Relaxed crystal structures

Li5Ni2N3 (C2/m), relaxed in r2SCAN:
{"group": "C2/m", "cell": {"a": 11.097, "b": 6.346, "c": 8.206, "beta": 122.27}, "sites": [["Li", "4i", 0.1278, 0, 0.0532], ["Li", "8j", 0.0906, 0.3127, 0.2522], ["Li", "8j", 0.1065, 0.211, 0.7257], ["Ni", "4i", 0.1496, 0, 0.4747], ["Ni", "4i", 0.3376, 0, 0.9731], ["N", "4i", 0.04, 0, 0.2286], ["N", "4i", 0.2493, 0, 0.7236], ["N", "4i", 0.4269, 0, 0.2149]]}

Li4N2(CN2) (P4/mmm), relaxed in r2SCAN:
{"group": "P4/mmm", "cell": {"a": 3.655, "c": 7.622}, "sites": [["N", "2g", 0, 0, 0.0844], ["Li", "4i", 0, 0.5, 0.2143], ["N", "2h", 0.5, 0.5, 0.3388], ["C", "1d", 0.5, 0.5, 0.5]]}

Ca2N2(CN2) (C2/m), relaxed in r2SCAN:
{"group": "C2/m", "cell": {"a": 6.457, "b": 3.649, "c": 8.954, "beta": 114.5}, "sites": [["Ca", "4i", 0.4946, 0, 0.1977], ["N", "4i", 0.1042, 0, 0.0434], ["N", "4i", 0.9237, 0, 0.3495], ["C", "2c", 0, 0, 0.5]]}

Ba2N2(CN2) (C2/m), relaxed in r2SCAN:
{"group": "C2/m", "cell": {"a": 7.342, "b": 4.24, "c": 9.744, "beta": 116}, "sites": [["Ba", "4i", 0.4943, 0, 0.2056], ["N", "4i", 0.0921, 0, 0.0372], ["N", "4i", 0.9274, 0, 0.3596], ["C", "2c", 0, 0, 0.5]]}

Ra2N2(CN2) (C2/m), relaxed in r2SCAN:
{"group": "C2/m", "cell": {"a": 7.574, "b": 4.407, "c": 9.913, "beta": 116.39}, "sites": [["Ra", "4i", 0.4965, 0, 0.2065], ["N", "4i", 0.0903, 0, 0.0351], ["N", "4i", 0.9302, 0, 0.3615], ["C", "2c", 0, 0, 0.5]]}

Sr3N2(CN2)2 (P-1), relaxed in r2SCAN:
{"group": "P-1", "cell": {"a": 4.044, "b": 5.638, "c": 8.01, "alpha": 100.54, "beta": 101.67, "gamma": 89.25}, "sites": [["Sr", "1c", 0, 0.5, 0], ["Sr", "2i", 0.672, 0.0985, 0.2806], ["N", "2i", 0.13, 0.0152, 0.0592], ["N", "2i", 0.606, 0.544, 0.2161], ["C", "2i", 0.6783, 0.6497, 0.3693], ["N", "2i", 0.7488, 0.7709, 0.5146]]}

Sr3N2(CN2)2 (P-1), relaxed in r2SCANh:
{"group": "P-1", "cell": {"a": 4.045, "b": 5.637, "c": 7.996, "alpha": 100.56, "beta": 101.74, "gamma": 89.29}, "sites": [["Sr", "1c", 0, 0.5, 0], ["Sr", "2i", 0.6721, 0.0987, 0.2809], ["N", "2i", 0.1287, 0.0147, 0.06], ["N", "2i", 0.6062, 0.5438, 0.2162], ["C", "2i", 0.678, 0.6497, 0.3691], ["N", "2i", 0.7482, 0.7711, 0.5141]]}

Ba2N2(CN2) (P2/c), relaxed in r2SCANh:
{"group": "P2/c", "cell": {"a": 8.841, "b": 4.196, "c": 7.652, "beta": 105.98}, "sites": [["Ba", "4g", 0.2921, 0.2495, 0.0526], ["C", "2e", 0, 0.248, 0.25], ["N", "4g", 0.1373, 0.248, 0.3433], ["N", "4g", 0.4608, 0.2343, 0.8061]]}

Ba3N2(CN2)2 (C2/m), relaxed in r2SCANh:
{"group": "C2/m", "cell": {"a": 7.479, "b": 4.311, "c": 13.91, "beta": 93.77}, "sites": [["Ba", "2a", 0, 0, 0], ["Ba", "4i", 0.2975, 0, 0.6358], ["C", "4i", 0.3511, 0, 0.1831], ["N", "4i", 0.0552, 0, 0.4676], ["N", "4i", 0.3452, 0, 0.0946], ["N", "4i", 0.3568, 0, 0.2715]]}

Ba3N2(CN2)2 (C2/m), relaxed in r2SCANh:
{"group": "C2/m", "cell": {"a": 7.482, "b": 4.255, "c": 13.696, "beta": 90.15}, "sites": [["Ba", "2c", 0, 0, 0.5], ["Ba", "4i", 0.3746, 0, 0.1294], ["N", "4i", -0.0701, 0, -0.024], ["N", "4i", 0.7171, 0, 0.2261], ["C", "4i", 0.6913, 0, 0.3147], ["N", "4i", 0.6655, 0, 0.4032]]}

Ra3N2(CN2)2 (C2/m), relaxed in r2SCAN:
{"group": "C2/m", "cell": {"a": 7.871, "b": 4.436, "c": 13.26, "beta": 96.68}, "sites": [["Ra", "2c", 0, 0, 0.5], ["Ra", "4i", 0.3956, 0, 0.137], ["N", "4i", 0.0722, 0, 0.0247], ["N", "4i", 0.7647, 0, 0.2377], ["C", "4i", 0.7017, 0, 0.3185], ["N", "4i", 0.6396, 0, 0.3995]]}
